Relaxed structures: I41/amd YSi2(001) on Pm-3m ThRh3(100)

1 cell of YSi2(001) on 1 of ThRh3(100), with [100] along [010]; the film is strained by +3.6% and +3.6% in the plane and −5.7% along its normal. The learned potential PET-MAD placed the film on the substrate, for up to three pairs of terminations. DFT then relaxed up to 6 Å on each side of the interface, with the rest of the substrate held and the rest of the film rigid, and the same atoms of each slab alone.

The interface (9 Rh, 8 Si, 3 Th and 4 Y atoms), relaxed in r2SCAN+rVV10:
24
Lattice="4.0949 0 0 0 4.0949 0 0 0 38.4" pbc="T T F"
Th 0.003 4.094 7.215
Rh 2.05 2.041 7.395
Rh 0.001 2.049 9.257
Rh 2.049 4.091 9.257
Th 4.094 0 11.309
Rh 2.048 2.049 11.329
Rh 2.047 0.002 13.328
Rh 0 2.049 13.33
Th 0 0.002 15.336
Rh 2.047 2.049 15.399
Rh 2.047 0.003 17.494
Rh 0 2.05 17.516
Si 2.047 2.05 18.582
Y 0 0.003 19.709
Si 2.048 2.051 20.986
Si 0.001 2.051 22.067
Y 2.048 0.004 23.203
Si 4.092 2.05 24.333
Si 0.006 0.005 25.454
Y 2.05 2.052 26.569
Si 4.094 0.003 27.738
Si 2.044 0.005 28.911
Y 4.088 2.049 30.122
Si 2.037 0 31.184

The strained slab of I41/amd YSi2(001) alone (8 Si and 4 Y atoms), relaxed in r2SCAN+rVV10:
12
Lattice="4.0949 0 0 0 4.0949 0 0 0 25.6" pbc="T T F"
Si 2.047 2.055 6.516
Y 4.094 0.009 7.604
Si 2.049 2.058 8.771
Si 0.003 2.052 9.969
Y 2.051 0.006 11.143
Si 0.001 2.054 12.238
Si 0.01 0.009 13.359
Y 2.054 2.055 14.475
Si 0.003 0.006 15.643
Si 2.048 0.008 16.817
Y 4.091 2.052 18.028
Si 2.041 0.003 19.09
